Relaxed structures from a DFT study of an adlayer of atomic Si on Mo(110)

They can include metastable forms and reference structures, such as a clean host or a free molecule. Learned potentials proposed many of the starting structures, and made any amorphous part.

A slab (Mo64Si19), relaxed in rev-vdW-DF2 with the first 32 atoms held:
83
Lattice="10.9074 0 0 -3.6358 10.2836 0 0 0 22.5" pbc="T T F"
Mo 0 0 6
Mo 2.727 0 6
Mo 5.454 0 6
Mo 8.181 0 6
Mo -0.909 2.571 6
Mo 1.818 2.571 6
Mo 4.545 2.571 6
Mo 7.272 2.571 6
Mo -1.818 5.142 6
Mo 0.909 5.142 6
Mo 3.636 5.142 6
Mo 6.363 5.142 6
Mo -2.727 7.713 6
Mo 0 7.713 6
Mo 2.727 7.713 6
Mo 5.454 7.713 6
Mo 0.909 1.285 8.226
Mo 3.636 1.285 8.226
Mo 6.363 1.285 8.226
Mo 9.089 1.285 8.226
Mo 0 3.856 8.226
Mo 2.727 3.856 8.226
Mo 5.454 3.856 8.226
Mo 8.181 3.856 8.226
Mo -0.909 6.427 8.226
Mo 1.818 6.427 8.226
Mo 4.545 6.427 8.226
Mo 7.272 6.427 8.226
Mo -1.818 8.998 8.226
Mo 0.909 8.998 8.226
Mo 3.636 8.998 8.226
Mo 6.363 8.998 8.226
Mo 1.824 2.571 10.436
Mo 4.556 2.558 10.439
Mo 3.634 5.139 10.438
Mo 5.455 7.72 10.443
Mo -0.902 10.275 10.438
Mo 1.835 10.281 10.438
Mo 4.552 10.273 10.443
Mo 7.271 10.277 10.429
Mo -0.9 2.582 10.455
Mo 7.285 2.58 10.464
Mo 6.377 5.142 10.457
Mo 9.083 5.119 10.481
Mo 0.918 5.155 10.485
Mo 0.001 7.701 10.45
Mo 2.713 7.697 10.465
Mo 8.173 7.715 10.451
Mo 0.938 1.248 12.611
Mo 9.117 1.3 12.646
Mo 5.462 3.844 12.616
Mo -0.926 6.436 12.628
Mo 4.536 6.418 12.642
Mo 0.914 9.005 12.626
Mo 3.669 1.278 12.677
Mo 6.414 1.252 12.683
Mo 0.061 3.828 12.702
Mo 2.757 3.83 12.677
Mo 7.243 6.435 12.677
Mo -1.831 8.997 12.655
Mo 3.647 8.95 12.679
Mo 6.368 9.033 12.697
Mo 8.21 3.844 12.784
Mo 1.836 6.39 12.777
Si -0.286 7.952 14.611
Si 7.965 0.113 14.714
Si 2.251 0.388 14.705
Si 6.541 2.82 14.729
Si 3.356 5.366 14.739
Si 5.016 0.435 14.777
Si 10.446 0.419 14.806
Si 1.465 2.725 14.753
Si 9.816 2.761 14.769
Si 4.059 3.004 14.83
Si 0.131 5.437 14.769
Si 5.813 5.404 14.751
Si 8.514 5.666 14.788
Si 5.144 7.902 14.754
Si 7.652 8.069 14.781
Si 2.209 8.386 14.79
Si 8.165 3.767 16.209
Si 1.784 6.474 16.212
Si -1.628 8.935 16.379

A slab (Mo64Si19), relaxed in rev-vdW-DF2 with the first 32 atoms held:
83
Lattice="10.9074 0 0 -3.6358 10.2836 0 0 0 22.5" pbc="T T F"
Mo 0 0 6
Mo 2.727 0 6
Mo 5.454 0 6
Mo 8.181 0 6
Mo -0.909 2.571 6
Mo 1.818 2.571 6
Mo 4.545 2.571 6
Mo 7.272 2.571 6
Mo -1.818 5.142 6
Mo 0.909 5.142 6
Mo 3.636 5.142 6
Mo 6.363 5.142 6
Mo -2.727 7.713 6
Mo 0 7.713 6
Mo 2.727 7.713 6
Mo 5.454 7.713 6
Mo 0.909 1.285 8.226
Mo 3.636 1.285 8.226
Mo 6.363 1.285 8.226
Mo 9.089 1.285 8.226
Mo 0 3.856 8.226
Mo 2.727 3.856 8.226
Mo 5.454 3.856 8.226
Mo 8.181 3.856 8.226
Mo -0.909 6.427 8.226
Mo 1.818 6.427 8.226
Mo 4.545 6.427 8.226
Mo 7.272 6.427 8.226
Mo -1.818 8.998 8.226
Mo 0.909 8.998 8.226
Mo 3.636 8.998 8.226
Mo 6.363 8.998 8.226
Mo -0.905 2.574 10.417
Mo 1.828 2.564 10.432
Mo 7.266 2.58 10.436
Mo 0.908 5.138 10.417
Mo -0.01 7.714 10.437
Mo 2.743 7.704 10.413
Mo 1.826 10.278 10.412
Mo 4.559 10.271 10.413
Mo 4.558 2.578 10.473
Mo 3.653 5.135 10.454
Mo 6.363 5.141 10.529
Mo 9.072 5.154 10.458
Mo -2.726 7.713 10.529
Mo 5.472 7.7 10.482
Mo -3.624 10.269 10.454
Mo -0.912 10.269 10.472
Mo 0.916 1.29 12.623
Mo 6.414 1.261 12.602
Mo 9.102 1.294 12.616
Mo 2.726 3.848 12.625
Mo 8.199 3.836 12.648
Mo 0.007 3.852 12.642
Mo -0.884 6.417 12.648
Mo 1.814 6.413 12.616
Mo 4.527 6.424 12.642
Mo 0.949 8.958 12.602
Mo 6.36 9.016 12.642
Mo 3.7 1.24 12.676
Mo 3.621 9.009 12.669
Mo 5.477 3.809 12.828
Mo -1.765 8.993 12.828
Mo 7.308 6.402 12.926
Si 5.308 0.103 14.653
Si 10.354 0.499 14.744
Si 2.206 0.738 14.743
Si 7.06 2.635 14.701
Si 3.681 2.809 14.743
Si 8.927 5.256 14.712
Si 2.98 5.497 14.744
Si -0.13 7.892 14.702
Si 7.819 0.295 14.761
Si 9.509 2.881 14.791
Si 1.178 3.027 14.763
Si 0.452 5.502 14.793
Si 2.33 7.955 14.761
Si 4.91 8.097 14.769
Si 5.47 5.577 14.857
Si 7.475 8.408 14.857
Si 7.314 6.397 16.08
Si 5.387 3.568 16.167
Si -1.567 9.158 16.167

A slab (Mo64Si19), relaxed in rev-vdW-DF2 with the first 32 atoms held:
83
Lattice="10.9074 0 0 -3.6358 10.2836 0 0 0 22.5" pbc="T T F"
Mo 0 0 6
Mo 2.727 0 6
Mo 5.454 0 6
Mo 8.181 0 6
Mo -0.909 2.571 6
Mo 1.818 2.571 6
Mo 4.545 2.571 6
Mo 7.272 2.571 6
Mo -1.818 5.142 6
Mo 0.909 5.142 6
Mo 3.636 5.142 6
Mo 6.363 5.142 6
Mo -2.727 7.713 6
Mo 0 7.713 6
Mo 2.727 7.713 6
Mo 5.454 7.713 6
Mo 0.909 1.285 8.226
Mo 3.636 1.285 8.226
Mo 6.363 1.285 8.226
Mo 9.089 1.285 8.226
Mo 0 3.856 8.226
Mo 2.727 3.856 8.226
Mo 5.454 3.856 8.226
Mo 8.181 3.856 8.226
Mo -0.909 6.427 8.226
Mo 1.818 6.427 8.226
Mo 4.545 6.427 8.226
Mo 7.272 6.427 8.226
Mo -1.818 8.998 8.226
Mo 0.909 8.998 8.226
Mo 3.636 8.998 8.226
Mo 6.363 8.998 8.226
Mo 1.817 2.564 10.415
Mo 4.565 2.557 10.407
Mo 0.918 5.136 10.443
Mo 3.642 5.146 10.415
Mo 6.367 5.148 10.426
Mo -2.72 7.708 10.437
Mo -0.913 10.277 10.426
Mo 8.174 0.005 10.518
Mo 10.896 0.006 10.453
Mo 7.286 2.561 10.467
Mo 9.993 2.551 10.487
Mo -1.796 5.147 10.461
Mo 0.003 7.691 10.461
Mo 2.744 7.725 10.487
Mo 5.444 7.722 10.453
Mo 1.832 10.274 10.467
Mo 3.619 1.284 12.649
Mo 2.794 3.809 12.575
Mo 5.449 3.872 12.649
Mo 8.156 3.877 12.623
Mo 7.3 6.439 12.633
Mo -1.819 8.968 12.632
Mo 0.881 9.014 12.623
Mo 6.36 9 12.649
Mo 0.947 1.271 12.658
Mo 6.348 1.296 12.664
Mo 0.06 3.829 12.686
Mo -0.855 6.389 12.709
Mo 1.864 6.38 12.687
Mo 4.571 6.396 12.658
Mo 9.118 1.29 12.863
Mo 3.641 8.97 12.864
Si 10.743 0.186 14.721
Si 1.583 2.845 14.724
Si 9.449 3.279 14.703
Si 3.298 5.272 14.725
Si 5.224 7.806 14.721
Si 1.876 7.994 14.703
Si 2.298 0.297 14.768
Si 4.853 0.393 14.765
Si 4.096 2.888 14.759
Si 6.698 3.007 14.766
Si 0.732 5.266 14.793
Si 5.94 5.447 14.768
Si 8.434 5.573 14.762
Si 7.623 8.107 14.786
Si -0.625 8.187 14.762
Si 7.407 0.548 14.886
Si 9.258 1.425 16.129
Si 3.56 8.794 16.128
Si -0.816 6.361 16.327

A slab (Mo64Si19), relaxed in rev-vdW-DF2 with the first 32 atoms held:
83
Lattice="10.9074 0 0 -3.6358 10.2836 0 0 0 22.5" pbc="T T F"
Mo 0 0 6
Mo 2.727 0 6
Mo 5.454 0 6
Mo 8.181 0 6
Mo -0.909 2.571 6
Mo 1.818 2.571 6
Mo 4.545 2.571 6
Mo 7.272 2.571 6
Mo -1.818 5.142 6
Mo 0.909 5.142 6
Mo 3.636 5.142 6
Mo 6.363 5.142 6
Mo -2.727 7.713 6
Mo 0 7.713 6
Mo 2.727 7.713 6
Mo 5.454 7.713 6
Mo 0.909 1.285 8.226
Mo 3.636 1.285 8.226
Mo 6.363 1.285 8.226
Mo 9.089 1.285 8.226
Mo 0 3.856 8.226
Mo 2.727 3.856 8.226
Mo 5.454 3.856 8.226
Mo 8.181 3.856 8.226
Mo -0.909 6.427 8.226
Mo 1.818 6.427 8.226
Mo 4.545 6.427 8.226
Mo 7.272 6.427 8.226
Mo -1.818 8.998 8.226
Mo 0.909 8.998 8.226
Mo 3.636 8.998 8.226
Mo 6.363 8.998 8.226
Mo 5.443 0.002 10.437
Mo -0.896 2.559 10.413
Mo 7.279 2.566 10.412
Mo 0.912 5.144 10.417
Mo 3.645 5.135 10.431
Mo 9.084 5.151 10.436
Mo 2.726 7.709 10.416
Mo 4.561 10.276 10.414
Mo 2.727 0.001 10.53
Mo 1.83 2.557 10.454
Mo 4.542 2.557 10.473
Mo 6.375 5.149 10.473
Mo -2.727 7.713 10.529
Mo -0.019 7.726 10.458
Mo 5.471 7.707 10.454
Mo -3.618 10.271 10.483
Mo 6.402 1.246 12.603
Mo 0.905 1.304 12.643
Mo 8.23 3.833 12.603
Mo 0.012 3.865 12.616
Mo 2.734 3.861 12.624
Mo -0.891 6.407 12.647
Mo 1.824 6.423 12.642
Mo 4.543 6.419 12.623
Mo 0.933 8.987 12.647
Mo 3.631 8.984 12.616
Mo 6.344 8.995 12.643
Mo 9.074 1.297 12.67
Mo 5.516 3.812 12.677
Mo 3.688 1.28 12.829
Mo 7.294 6.38 12.827
Mo -1.783 8.974 12.926
Si 5.322 0.177 14.702
Si 7.122 2.678 14.653
Si 1.263 3.071 14.745
Si 4.026 3.308 14.743
Si 8.877 5.208 14.702
Si 5.494 5.386 14.743
Si -0.166 7.829 14.713
Si 4.797 8.068 14.744
Si 7.781 0.244 14.76
Si 10.362 0.385 14.77
Si 9.635 2.866 14.76
Si 0.417 5.453 14.791
Si 2.991 5.597 14.764
Si 2.27 8.072 14.791
Si 2.021 0.697 14.857
Si 7.288 8.145 14.857
Si -1.778 8.97 16.081
Si 3.889 1.445 16.167
Si 7.204 6.136 16.169

A slab (Mo64Si20), relaxed in rev-vdW-DF2 with the first 32 atoms held:
84
Lattice="10.9074 0 0 -3.6358 10.2836 0 0 0 22.5" pbc="T T F"
Mo 0 0 6
Mo 2.727 0 6
Mo 5.454 0 6
Mo 8.181 0 6
Mo -0.909 2.571 6
Mo 1.818 2.571 6
Mo 4.545 2.571 6
Mo 7.272 2.571 6
Mo -1.818 5.142 6
Mo 0.909 5.142 6
Mo 3.636 5.142 6
Mo 6.363 5.142 6
Mo -2.727 7.713 6
Mo 0 7.713 6
Mo 2.727 7.713 6
Mo 5.454 7.713 6
Mo 0.909 1.285 8.226
Mo 3.636 1.285 8.226
Mo 6.363 1.285 8.226
Mo 9.089 1.285 8.226
Mo 0 3.856 8.226
Mo 2.727 3.856 8.226
Mo 5.454 3.856 8.226
Mo 8.181 3.856 8.226
Mo -0.909 6.427 8.226
Mo 1.818 6.427 8.226
Mo 4.545 6.427 8.226
Mo 7.272 6.427 8.226
Mo -1.818 8.998 8.226
Mo 0.909 8.998 8.226
Mo 3.636 8.998 8.226
Mo 6.363 8.998 8.226
Mo -0.897 2.563 10.411
Mo 7.274 2.57 10.421
Mo -1.816 5.14 10.421
Mo 0.92 5.14 10.423
Mo 3.645 5.14 10.443
Mo 2.729 7.711 10.429
Mo 5.458 7.704 10.443
Mo 4.55 10.274 10.423
Mo 5.445 0.009 10.452
Mo 1.838 2.564 10.463
Mo 4.54 2.559 10.491
Mo 6.365 5.141 10.455
Mo -2.717 7.721 10.491
Mo -0.011 7.717 10.452
Mo -3.624 10.267 10.463
Mo -0.908 10.282 10.536
Mo 0.893 1.296 12.632
Mo 6.397 1.275 12.644
Mo 9.097 1.28 12.63
Mo 8.227 3.823 12.615
Mo 0.007 3.851 12.63
Mo -0.887 6.398 12.644
Mo 1.816 6.43 12.645
Mo 3.633 9 12.645
Mo 5.5 3.841 12.695
Mo 2.743 3.873 12.657
Mo 4.53 6.438 12.651
Mo 7.302 6.389 12.695
Mo 0.919 8.991 12.665
Mo 6.353 8.977 12.658
Mo 3.675 1.285 12.842
Mo -1.804 8.962 12.844
Si 5.281 0.183 14.724
Si 10.339 0.356 14.74
Si 7.083 2.784 14.685
Si 9.628 2.833 14.742
Si 1.294 2.988 14.741
Si 8.827 5.249 14.686
Si 5.706 5.605 14.699
Si -0.229 7.814 14.725
Si 7.751 0.347 14.776
Si 1.962 0.543 14.818
Si 0.438 5.43 14.777
Si 2.978 5.641 14.792
Si 2.215 8.076 14.818
Si 4.765 8.166 14.791
Si 3.988 3.38 14.862
Si 7.233 7.97 14.865
Si 3.753 1.397 16.146
Si -1.881 8.855 16.145
Si 5.928 3.945 16.501
Si 7.348 5.954 16.499
